Relaxed point defects in MgCdTe2 (P-4m2)

Each is one defect in a periodic cell, named by the atoms that it adds and removes. Nearby atoms may have rearranged, and its site needn't be the most stable one. Unless it was free, the lattice is the bulk crystal's, which may come from another functional.

Sc in place of one Mg atom (Cd12Mg11ScTe24, charge +1), relaxed in r2SCAN+rVV10:
48
Lattice="-4.5888 -9.1775 -6.4538 4.5888 -9.1775 6.4538 -9.1775 4.5888 6.4538" pbc="T T T"
Sc -4.588 -9.174 -6.45
Cd -6.932 -6.887 -3.198
Te -2.304 -13.765 -1.565
Te -6.873 -9.182 -1.572
Te -2.302 -9.185 -1.566
Te -6.887 -4.589 -1.581
Te -2.311 -4.591 -1.575
Mg -4.59 -9.182 0.015
Mg -9.151 -4.596 0.022
Mg -4.603 -4.606 0.004
Te 0.002 -16.034 1.592
Te -4.583 -11.475 1.582
Te -0.007 -11.463 1.581
Te -9.168 -6.896 1.565
Te -4.588 -6.89 1.571
Te -0.003 -6.887 1.575
Te -9.172 -2.291 1.559
Te -4.599 -2.303 1.559
Te -0.001 -2.317 1.586
Cd -2.297 -11.465 3.236
Cd -6.886 -11.409 3.193
Cd -11.416 -6.883 3.248
Cd -6.874 -6.876 3.223
Cd -2.301 -6.887 3.22
Cd -6.885 -2.302 3.223
Cd -11.414 -2.309 3.253
Cd -2.354 -2.296 3.251
Te -6.872 -13.764 4.856
Te -6.871 -9.167 4.886
Te -2.282 -9.172 4.876
Te 2.282 -9.178 4.856
Te -6.888 -4.588 4.872
Te -2.291 -4.593 4.867
Te -6.88 -0.008 4.878
Mg -4.57 -9.174 6.446
Mg -9.17 -9.134 6.424
Mg -9.171 -4.587 6.448
Mg -4.589 -4.586 6.426
Mg -9.181 -0.037 6.42
Mg -4.583 -0.006 6.444
Mg -0.025 -9.179 6.476
Mg -0.016 -4.574 6.453
Te -4.586 -6.873 8.009
Te -0.002 -6.872 8.017
Te -4.584 -2.301 8.01
Cd -6.875 -6.934 9.637
Cd -2.302 -6.938 9.646
Cd -6.875 -2.241 9.638

Sc in place of one Mg atom (Cd12Mg11ScTe24, charge -1), relaxed in r2SCAN+rVV10:
48
Lattice="-4.5888 -9.1775 -6.4538 4.5888 -9.1775 6.4538 -9.1775 4.5888 6.4538" pbc="T T T"
Cd -6.785 -6.872 -3.245
Cd -2.31 -6.82 -3.217
Te -2.31 -13.771 -1.556
Te -6.898 -9.161 -1.561
Te -2.314 -9.149 -1.571
Te -6.896 -4.589 -1.562
Te -2.326 -4.511 -1.545
Mg -0.013 -13.836 -0.007
Mg -4.6 -9.197 -0.008
Mg -0.022 -9.219 -0.018
Mg -9.176 -4.577 0
Mg -4.613 -4.562 0.018
Mg -0.026 -4.584 -0.015
Te 0.037 -16.207 1.453
Te -0.024 -11.523 1.549
Te -0.013 -6.9 1.512
Te -4.569 -11.484 1.56
Te -9.17 -6.88 1.57
Te -4.583 -6.888 1.558
Te -9.175 -2.298 1.561
Te -4.565 -2.283 1.598
Te 0.027 -2.415 1.701
Cd -6.853 -11.454 3.235
Cd -2.291 -11.49 3.242
Cd -6.871 -6.877 3.221
Cd -2.272 -6.9 3.21
Cd -6.878 -2.286 3.23
Cd -11.405 -6.87 3.306
Cd -2.302 -2.308 3.311
Te -6.848 -13.821 4.818
Te 2.232 -9.184 4.786
Te -6.893 -9.158 4.885
Te -2.289 -9.189 4.867
Te -6.898 -4.594 4.878
Te -2.306 -4.634 4.895
Te -6.907 0.009 4.882
Mg -4.584 -9.204 6.429
Mg -0.006 -9.195 6.446
Mg -4.604 -4.588 6.444
Mg -4.603 -0.001 6.444
Sc -9.201 4.404 6.369
Mg -0.012 -4.602 6.458
Te -4.587 -6.9 7.992
Te 0.051 -6.907 8.004
Te -4.568 -2.293 8.003
Cd -6.892 -6.9 9.62
Cd -2.264 -6.933 9.612
Cd -6.889 -2.247 9.636

Sc in place of one Mg atom (Cd12Mg11ScTe24, charge -3), relaxed in r2SCAN+rVV10:
48
Lattice="-4.5888 -9.1775 -6.4538 4.5888 -9.1775 6.4538 -9.1775 4.5888 6.4538" pbc="T T T"
Cd -6.778 -6.868 -3.137
Te -2.342 -13.843 -1.559
Te -2.333 -9.21 -1.587
Te -6.97 -9.17 -1.518
Te -6.982 -4.538 -1.54
Te -2.39 -4.522 -1.498
Mg -4.628 -9.144 -0.053
Mg -0.036 -13.759 -0.041
Mg -0.049 -9.138 -0.019
Mg -9.298 -4.56 -0.033
Mg -4.693 -4.519 0.042
Mg -0.08 -4.533 0.027
Te -4.492 -11.455 1.466
Te 0.048 -11.46 1.519
Te -4.555 -6.866 1.548
Te -9.149 -6.849 1.538
Te -9.15 -2.274 1.54
Te 0.055 -2.194 1.508
Te 0.096 -15.94 1.649
Te 0.024 -6.847 1.568
Te -4.518 -2.27 1.661
Cd -6.721 -11.526 3.224
Cd -2.229 -11.476 3.203
Cd -11.439 -6.965 3.238
Cd -6.846 -6.891 3.224
Cd -6.857 -2.26 3.242
Cd -2.249 -6.899 3.255
Cd -11.349 -2.253 3.349
Cd -2.095 -2.335 3.338
Te 2.114 -9.215 4.802
Te -7.043 -13.744 4.925
Te -6.932 -9.182 4.86
Te -2.343 -9.201 4.882
Te -2.362 -4.654 4.946
Te -6.927 -4.579 4.87
Te -6.987 0.006 4.918
Mg -4.647 -9.154 6.427
Sc 4.404 -9.023 6.442
Mg -0.032 -4.61 6.432
Mg -4.68 0.024 6.449
Mg -0.077 -9.2 6.489
Mg -4.658 -4.601 6.469
Te -4.492 -6.889 8.023
Te 0.13 -6.882 7.985
Te -4.503 -2.281 7.973
Cd -6.793 -6.927 9.642
Cd -6.769 -2.321 9.649
Cd -2.107 -6.841 9.741

Sc in place of one Mg atom (Cd12Mg11ScTe24, atomic moments summing to 0.7 μB), relaxed in r2SCAN+rVV10:
48
Lattice="-4.5888 -9.1775 -6.4538 4.5888 -9.1775 6.4538 -9.1775 4.5888 6.4538" pbc="T T T"
Cd -6.899 -6.867 -3.21
Te -2.299 -13.787 -1.571
Te -6.892 -9.175 -1.577
Te -2.299 -9.191 -1.585
Te -6.897 -4.576 -1.567
Te -2.312 -4.579 -1.574
Mg -4.591 -9.174 -0.016
Mg -9.186 -4.589 -0.001
Mg -4.602 -4.588 0.002
Te -4.576 -11.469 1.544
Te -0.018 -11.467 1.55
Te -0.019 -6.876 1.548
Te 0.003 -15.995 1.618
Te -9.176 -6.885 1.562
Te -4.589 -6.886 1.562
Te -9.181 -2.294 1.561
Te -4.588 -2.294 1.571
Te -0.001 -2.343 1.608
Cd -6.865 -11.458 3.188
Cd -2.3 -11.475 3.218
Cd -11.453 -6.913 3.23
Cd -6.881 -6.882 3.215
Cd -2.296 -6.884 3.217
Cd -11.448 -2.294 3.245
Cd -6.886 -2.293 3.215
Cd -2.307 -2.311 3.246
Te -6.854 -13.766 4.822
Te 2.219 -9.184 4.8
Te -6.887 -9.18 4.864
Te -2.304 -9.18 4.865
Te -6.89 -4.588 4.868
Te -2.306 -4.605 4.885
Te -6.895 0 4.868
Mg -9.175 -9.159 6.43
Mg -4.595 -9.183 6.437
Mg -0.024 -9.187 6.448
Sc 4.559 -9.165 6.444
Mg -9.182 -4.584 6.438
Mg -4.602 -4.592 6.447
Mg -0.006 -4.592 6.444
Mg -9.19 -0.005 6.428
Mg -4.598 0.004 6.437
Te -4.587 -6.893 8.006
Te 0.016 -6.889 8.001
Te -4.587 -2.289 8.003
Cd -6.893 -6.917 9.627
Cd -2.275 -6.898 9.646
Cd -6.893 -2.273 9.63

One Te vacancy (Cd16Mg16Te31), relaxed in r2SCAN+rVV10:
63
Lattice="-9.1775 -9.1775 0 0 -18.3551 0 0 9.1775 12.9075" pbc="T T T"
Mg 0 -9.159 0.033
Mg 0 -4.607 0.033
Mg -4.581 -18.301 0.082
Mg -4.581 -13.821 0.082
Mg -4.597 -9.123 0.082
Mg -4.597 -4.643 0.082
Te -4.589 -20.649 1.589
Te -4.589 -11.472 1.589
Te -4.273 -16.061 1.696
Te 0 -11.449 1.656
Te -4.905 -6.883 1.696
Te 0 -6.883 1.651
Te 0 -2.318 1.656
Cd -1.454 -16.061 2.914
Cd -7.724 -6.883 2.914
Cd -6.726 -16.061 3.18
Cd -2.452 -6.883 3.18
Cd -6.844 -20.696 3.301
Cd -2.333 -11.518 3.301
Cd -6.844 -11.425 3.301
Cd -2.333 -2.248 3.301
Te -2.231 -13.887 4.799
Te -6.946 -9.057 4.799
Te -6.946 -4.709 4.799
Te -2.231 0.121 4.799
Te -6.853 -18.345 4.874
Te -6.853 -13.776 4.874
Te -2.324 -9.168 4.874
Te -2.324 -4.598 4.874
Mg -4.519 -13.796 6.406
Mg 0 -9.185 6.423
Mg -4.659 -9.148 6.406
Mg -4.659 -4.619 6.406
Mg 0 -4.581 6.423
Mg -4.519 0.03 6.406
Mg 0 -13.739 6.45
Mg 0 -0.027 6.45
Te -4.567 -16.061 8.044
Te -4.589 -11.472 7.996
Te -4.611 -6.883 8.044
Te 0 -6.883 8.002
Te -4.589 -2.294 7.996
Te 0 2.294 8.038
Te 0 -11.455 8.058
Te 0 -2.312 8.058
Cd -6.889 -16.061 9.642
Cd -2.289 -6.883 9.642
Cd -6.862 -11.467 9.69
Cd -2.316 -11.477 9.69
Cd -6.906 -6.883 9.708
Cd -6.862 -2.299 9.69
Cd -2.316 -2.29 9.69
Cd -2.271 2.294 9.708
Te -6.877 -13.793 11.354
Te -6.865 -9.179 11.373
Te -2.3 -9.151 11.354
Te -6.865 -4.587 11.373
Te -2.3 -4.616 11.354
Te -6.877 0.027 11.354
Te -2.313 -0.002 11.373
Te -2.313 4.59 11.373
Mg 0 -4.38 12.834
Mg 0 8.969 12.834
